Relaxed structures: In0.9375Ga0.0625P/InAs0.1875P0.8125 on In0.9375Ga0.0625P(110)

Each layer is strained to the substrate's lattice, and an alloy is one quasirandom cell.

A superlattice of the two layers (As6Ga2In62P58), relaxed in r2SCAN:
128
Lattice="8.283 0 0 0 11.714 0 0 0 33.4508" pbc="T T T"
In 0 0.007 1.027
P 2.069 4.369 1.036
P 6.215 4.377 1.006
In 0.002 5.85 1.021
In 4.14 5.842 1.016
P 2.068 10.246 1
P 6.214 10.243 1.047
In 4.142 11.712 1.022
P 4.146 1.443 3.12
P 8.278 1.445 3.127
In 2.071 2.927 3.138
In 6.212 2.923 3.095
P -0.001 7.318 3.094
P 4.142 7.317 3.087
In 2.071 8.785 3.081
In 6.212 8.785 3.142
P 2.071 4.438 5.199
P 6.212 4.396 5.17
In 4.162 5.896 5.194
In 8.262 5.894 5.197
P 2.071 10.238 5.165
In 4.162 11.678 5.199
In 8.262 11.676 5.201
P 6.211 10.155 5.306
P 0.001 1.464 7.249
P 4.14 1.463 7.249
In 2.071 2.936 7.249
In 6.212 2.929 7.244
In 2.071 8.784 7.247
P 4.244 7.413 7.252
P 8.18 7.413 7.252
Ga 6.212 8.786 7.269
P 6.211 10.162 9.23
P 2.071 4.424 9.306
P 6.211 4.39 9.322
In 4.16 5.887 9.301
In 8.264 5.885 9.298
P 2.071 10.246 9.323
In 4.161 11.687 9.305
In 8.263 11.685 9.302
P 4.15 1.437 11.396
P 8.274 1.439 11.388
In 2.071 2.932 11.383
In 6.212 2.924 11.399
P 0.001 7.32 11.391
P 4.141 7.318 11.399
In 2.071 8.785 11.399
In 6.212 8.78 11.392
P 2.068 4.423 13.463
P 6.215 4.39 13.479
In 4.16 5.882 13.495
In 8.263 5.891 13.487
P 2.068 10.246 13.475
In 4.164 11.678 13.48
In 8.26 11.686 13.472
P 6.214 10.162 13.551
P 4.149 1.452 15.535
P 8.274 1.453 15.531
In 2.074 2.901 15.494
P 4.251 7.427 15.532
P 8.174 7.43 15.529
Ga 6.207 8.8 15.519
In 6.208 2.931 15.558
In 2.075 8.79 15.557
P 6.196 10.158 17.493
As 2.087 4.439 17.596
P 6.192 4.396 17.636
In 8.219 5.906 17.572
In 4.202 5.96 17.615
P 2.089 10.242 17.642
In 8.263 11.649 17.566
In 4.163 11.705 17.609
P 4.156 1.434 19.723
As 8.27 1.431 19.714
In 2.111 2.94 19.743
In 6.174 2.971 19.745
In 6.176 8.844 19.697
P 4.15 7.33 19.758
As 8.279 7.325 19.754
In 2.111 8.832 19.756
In 4.148 0.016 21.844
P 2.087 4.374 21.846
P 6.198 10.244 21.826
P 6.198 4.379 21.864
In 0 5.824 21.887
In 4.144 5.871 21.852
P 2.086 10.249 21.868
In 8.277 11.686 21.876
P 4.151 1.442 23.945
P 8.273 1.447 23.944
In 2.078 2.89 23.91
P 4.147 7.323 23.941
P 8.278 7.328 23.94
In 6.204 8.798 23.925
In 6.203 2.926 23.955
In 2.08 8.786 23.953
P 6.195 4.383 26.045
In 8.241 5.87 26.019
P 2.086 10.241 26.044
P 6.198 10.238 26.037
In 0 11.686 26.017
In 4.142 0.017 26.051
As 2.084 4.379 26.054
In 4.18 5.916 26.054
P 4.153 1.438 28.175
As 8.272 1.434 28.181
In 2.11 2.931 28.225
In 6.173 2.971 28.166
P 4.149 7.328 28.174
As 8.277 7.323 28.182
In 2.11 8.833 28.164
In 6.175 8.848 28.178
In 4.146 0.016 30.292
P 2.089 4.387 30.309
P 6.195 4.385 30.281
In 8.281 5.827 30.321
In 4.144 5.883 30.279
P 2.088 10.241 30.285
P 6.195 10.235 30.313
In 8.279 11.675 30.334
P -0.001 1.458 32.389
P 4.142 1.454 32.385
In 2.075 2.925 32.392
In 6.208 2.925 32.367
P 0.001 7.309 32.389
P 4.14 7.307 32.386
In 2.075 8.78 32.369
In 6.207 8.777 32.403
